Relaxed structures: Fm-3m LaS(100) on Pm-3m ScPt3(111)

5 cells of LaS(100) on 3 of ScPt3(111), with [001] along [10-1]; the film is strained by −0.4% and −4.2% in the plane and +0.9% along its normal. The learned potential PET-MAD placed the film on the substrate, for up to three pairs of terminations. DFT then relaxed up to 6 Å on each side of the interface, with the rest of the substrate held and the rest of the film rigid, and the same atoms of each slab alone.

The interface (20 La, 54 Pt, 20 S and 18 Sc atoms), relaxed in r2SCAN+rVV10:
112
Lattice="5.6193 0 0 -2.8096 14.5993 0 0 0 38.4" pbc="T T F"
Sc 2.806 1.625 7.359
Pt -0.002 1.657 7.389
Pt 1.377 4.044 7.388
Pt 4.24 4.043 7.388
Sc -0.004 6.492 7.359
Pt 2.807 6.524 7.389
Pt -1.433 8.911 7.388
Pt 1.43 8.909 7.388
Pt -0.002 11.39 7.389
Sc 2.806 11.358 7.359
Pt -1.38 13.776 7.388
Pt 1.377 13.777 7.388
Sc -0.001 3.246 9.63
Sc 2.808 8.113 9.63
Sc -0.001 12.979 9.63
Pt 1.407 0.816 9.669
Pt 4.212 0.815 9.668
Pt 2.809 3.245 9.668
Pt 1.402 5.682 9.668
Pt 4.216 5.683 9.669
Pt -0.001 8.111 9.668
Pt -1.408 10.548 9.668
Pt 1.407 10.549 9.669
Pt 2.809 12.978 9.668
Sc 0 0 11.94
Pt 2.81 0 11.94
Pt 1.405 2.433 11.94
Pt 4.215 2.433 11.94
Pt 0 4.866 11.94
Sc 2.81 4.866 11.94
Pt -1.405 7.3 11.94
Pt 1.405 7.3 11.94
Sc 0 9.733 11.94
Pt 2.81 9.733 11.94
Pt -1.405 12.166 11.94
Pt 1.405 12.166 11.94
Pt 0 1.622 14.235
Sc 2.81 1.622 14.235
Pt 1.405 4.055 14.235
Pt 4.215 4.055 14.235
Sc 0 6.489 14.235
Pt 2.81 6.489 14.235
Pt -1.405 8.922 14.235
Pt 1.405 8.922 14.235
Pt 0 11.355 14.235
Sc 2.81 11.355 14.235
Pt -1.405 13.788 14.235
Pt 1.405 13.788 14.235
Pt 1.426 0.829 16.512
Pt 4.198 0.828 16.512
Pt 2.813 3.227 16.547
Pt 1.393 5.673 16.51
Pt 4.231 5.673 16.511
Pt 0.002 8.103 16.531
Sc 2.812 8.11 16.53
Pt -1.394 10.542 16.52
Pt 1.398 10.541 16.521
Pt 2.811 12.957 16.468
Sc 0.003 3.22 16.604
Sc 0.002 12.993 16.653
Sc 2.812 4.911 18.632
Sc 2.812 14.572 18.561
Sc 0.003 9.714 18.78
Pt 2.813 9.735 18.829
Pt 0.002 4.825 18.875
Pt 1.426 7.322 18.857
Pt 4.199 7.322 18.858
Pt -1.418 12.146 18.873
Pt 1.426 12.146 18.873
Pt 1.406 2.414 18.999
Pt 4.218 2.414 18.999
Pt 0.002 14.577 18.97
La 0.007 6.323 21.28
La 2.815 9.207 21.503
La 0.007 12.348 21.462
La 2.82 3.294 21.562
La 0.009 0.644 21.657
S 0.006 9.345 22.126
S 2.817 6.245 22.233
S 2.816 12.243 22.268
S 2.818 0.543 22.357
S 0.01 3.451 22.379
S 0.008 0.531 24.971
S 2.817 3.438 25.015
S 0.007 6.378 25.009
S 2.817 9.28 24.964
S 0.007 12.206 24.997
La 2.817 6.356 25.081
La 0.007 9.292 25.06
La 2.817 12.204 25.094
La 2.817 0.521 25.169
La 0.008 3.457 25.154
La 0.007 0.528 28.044
S 2.816 0.527 28.039
S 0.006 3.447 28.039
La 2.817 3.448 28.044
La 0.007 6.368 28.044
S 2.816 6.367 28.039
S 0.006 9.287 28.039
La 2.817 9.288 28.044
La 0.007 12.207 28.044
S 2.816 12.207 28.039
La 2.815 0.528 30.868
La 0.005 3.448 30.868
La 2.815 6.368 30.868
La 0.005 9.288 30.868
La 2.815 12.208 30.868
S 0.006 0.528 31.133
S 2.816 3.448 31.133
S 0.006 6.368 31.133
S 2.816 9.288 31.133
S 0.006 12.208 31.133

The strained slab of Fm-3m LaS(100) alone (20 La and 20 S atoms), relaxed in r2SCAN+rVV10:
40
Lattice="5.6193 0 0 -2.8096 14.5993 0 0 0 22.4" pbc="T T F"
S 2.816 0.539 6.642
S 0.006 3.459 6.642
S 2.816 6.378 6.642
S 0.006 9.298 6.642
S 2.816 12.218 6.642
La 0.006 0.538 6.912
La 2.816 3.458 6.912
La 0.006 6.378 6.912
La 2.816 9.298 6.912
La 0.006 12.218 6.912
La 2.816 0.537 9.69
La 0.007 3.457 9.69
La 2.816 6.377 9.69
La 0.007 9.296 9.69
La 2.816 12.216 9.69
S 0.007 0.537 9.753
S 2.817 3.457 9.753
S 0.007 6.377 9.753
S 2.817 9.296 9.753
S 0.007 12.216 9.753
La 0.009 0.535 12.668
S 2.817 0.534 12.662
S 0.007 3.454 12.662
La 2.818 3.454 12.668
La 0.009 6.374 12.668
S 2.817 6.374 12.662
S 0.007 9.294 12.662
La 2.818 9.294 12.668
La 0.009 12.214 12.668
S 2.817 12.213 12.662
La 2.816 0.535 15.492
La 0.007 3.455 15.492
La 2.816 6.375 15.492
La 0.007 9.295 15.492
La 2.816 12.214 15.492
S 0.007 0.535 15.756
S 2.817 3.455 15.756
S 0.007 6.375 15.756
S 2.817 9.294 15.756
S 0.007 12.214 15.756
